Relaxed structures from a DFT study of the etch step HBr(g) → Br (on 2 Zn) + H (on 1 O) (HBr splitting its H-Br bond, starting over In and O) on bare amorphous InGaZnO4

They can include metastable forms and reference structures, such as a clean host or a free molecule. Learned potentials proposed many of the starting structures, and made any amorphous part.

A slab (BrGa12H7In12O51Zn12), relaxed in r2SCAN+rVV10 with the first 49 atoms held:
95
Lattice="10.829 0 0 0.3179 10.7511 0 0 0 27.5" pbc="T T F"
H 6.159 1.301 6.038
H 9.985 6.903 6
O 6.706 1.677 6.732
H 1.831 8.44 6.737
O 10.09 6.826 6.95
O 8.868 9.608 7.05
H 6.772 5.285 7.134
O 2.513 8.651 7.381
H 3.297 10.146 7.561
Zn 3.717 7.121 7.902
Zn 6.086 3.032 8.03
O 6.423 4.947 7.963
O 2.601 5.678 8.016
In 7.698 0.346 8.124
Zn 0.766 6.134 8.088
Ga 9.493 8.29 8.071
O 3.888 10.652 8.162
O 5.386 7.717 8.442
O 4.489 2.702 9.114
O 0.259 7.92 9.051
O 1.716 3.176 9.243
Zn 1.709 9.127 9.236
Ga 4.83 9.322 9.173
O 7.258 2.042 9.269
In 2.622 1.39 9.402
H 9.552 5.044 9.396
O 10.501 5.272 9.447
O 6.345 10.305 9.376
O 8.415 7.617 9.45
In 3.377 4.463 9.578
In 6.727 6.307 9.645
O 9.246 10.389 9.787
O 0.994 0.127 9.881
O 3.435 8.629 10.243
In 5.629 1.426 10.6
O 8.09 4.944 10.619
O 4.987 5.459 10.582
Ga 10.218 0.599 10.681
O 9.913 2.411 10.734
Zn 8.079 2.971 10.749
In 10.23 7.105 10.838
In 7.68 9.351 10.783
In 0.573 3.853 10.89
O 3.678 0.929 11.12
O 2.184 5.177 11.183
Zn 4.381 7.154 11.381
O 6.287 7.765 11.385
O 6.467 2.804 11.964
Zn 2.419 8.977 11.968
O 6.578 0.073 12.002
O 0.617 8.407 11.991
O 10.42 5.526 12.203
O 8.84 8.303 12.173
O 1.524 2.444 12.268
Zn 5.7 4.553 12.285
Ga 8.685 5.004 12.413
O 9.995 0.29 12.539
Ga 2.91 1.244 12.841
O 3.259 7.285 12.93
Ga 7.149 7.52 13.114
Ga 10.226 9.245 13.088
In 2.423 5.355 13.222
O 7.153 5.666 13.168
O 8.995 3.399 13.278
O 2.989 10.187 13.293
In 10.701 2.103 13.524
O 4.299 4.553 13.624
In 6.419 1.174 13.672
O 4.382 1.669 13.915
O 5.891 8.439 14.255
Zn 3.984 8.51 14.302
O 8.442 7.786 14.529
O 1.55 1.463 14.664
O 1.211 4.485 14.696
Ga 4.683 3.266 14.881
O 10.742 9.572 14.868
O 6.553 2.876 14.98
Ga 8.291 3.372 15.015
Zn 1.944 10.366 15.036
O 7.65 10.657 15.184
O 9.555 2.052 15.412
Zn 9.204 0.201 15.484
Ga 7.185 8.912 15.51
O 2.623 8.684 15.652
O 8.922 4.924 15.824
Zn 0.931 8.052 15.838
Ga 10.816 5.02 15.909
Ga 8.694 6.81 16.085
In 1.967 2.617 16.323
O 3.802 3.354 16.425
O 10.569 6.781 16.396
O 7.57 7.906 16.989
O 0.559 3.91 17.294
Br 1.102 0.572 17.729
H 10.702 3.399 17.741

A slab (BrGa12H7In12O51Zn12), relaxed in r2SCAN+rVV10 with the first 49 atoms held:
95
Lattice="10.829 0 0 0.3179 10.7511 0 0 0 27.5" pbc="T T F"
H 6.159 1.301 6.038
H 9.985 6.903 6
O 6.706 1.677 6.732
H 1.831 8.44 6.737
O 10.09 6.826 6.95
O 8.868 9.608 7.05
H 6.772 5.285 7.134
O 2.513 8.651 7.381
H 3.297 10.146 7.561
Zn 3.717 7.121 7.902
Zn 6.086 3.032 8.03
O 6.423 4.947 7.963
O 2.601 5.678 8.016
In 7.698 0.346 8.124
Zn 0.766 6.134 8.088
Ga 9.493 8.29 8.071
O 3.888 10.652 8.162
O 5.386 7.717 8.442
O 4.489 2.702 9.114
O 0.259 7.92 9.051
O 1.716 3.176 9.243
Zn 1.709 9.127 9.236
Ga 4.83 9.322 9.173
O 7.258 2.042 9.269
In 2.622 1.39 9.402
H 9.552 5.044 9.396
O 10.501 5.272 9.447
O 6.345 10.305 9.376
O 8.415 7.617 9.45
In 3.377 4.463 9.578
In 6.727 6.307 9.645
O 9.246 10.389 9.787
O 0.994 0.127 9.881
O 3.435 8.629 10.243
In 5.629 1.426 10.6
O 8.09 4.944 10.619
O 4.987 5.459 10.582
Ga 10.218 0.599 10.681
O 9.913 2.411 10.734
Zn 8.079 2.971 10.749
In 10.23 7.105 10.838
In 7.68 9.351 10.783
In 0.573 3.853 10.89
O 3.678 0.929 11.12
O 2.184 5.177 11.183
Zn 4.381 7.154 11.381
O 6.287 7.765 11.385
O 6.467 2.804 11.964
Zn 2.419 8.977 11.968
O 6.567 0.068 12.004
O 0.621 8.401 11.987
Zn 5.711 4.572 12.249
O 10.425 5.52 12.194
O 8.843 8.302 12.173
O 1.512 2.426 12.296
Ga 8.695 4.991 12.424
O 9.984 0.287 12.534
Ga 2.898 1.237 12.818
O 3.238 7.29 12.905
Ga 7.151 7.515 13.112
Ga 10.239 9.245 13.084
In 2.339 5.396 13.228
O 7.153 5.659 13.161
O 8.99 3.385 13.286
O 2.959 10.209 13.305
In 10.694 2.083 13.561
O 4.274 4.608 13.589
In 6.418 1.147 13.683
O 4.366 1.68 13.906
O 5.853 8.4 14.24
Zn 3.959 8.459 14.31
O 8.413 7.796 14.537
Ga 4.735 3.299 14.732
O 1.196 4.547 14.716
O 1.493 1.481 14.776
O 10.726 9.576 14.869
O 6.549 2.867 14.995
Ga 8.314 3.368 15.04
Zn 2.059 10.395 15.127
O 7.541 10.62 15.22
Zn 9.101 0.127 15.413
O 9.486 1.963 15.387
Ga 7.115 8.856 15.531
O 2.584 8.627 15.619
O 8.924 4.912 15.828
Zn 0.875 8.028 15.781
Ga 10.859 4.998 16.097
Ga 8.672 6.772 16.077
In 1.789 2.658 16.439
O 3.84 3.419 16.354
O 10.524 6.799 16.424
O 7.492 7.821 16.981
H 4.35 3.032 17.076
O 0.588 3.914 17.391
Br 2.406 0.523 17.736
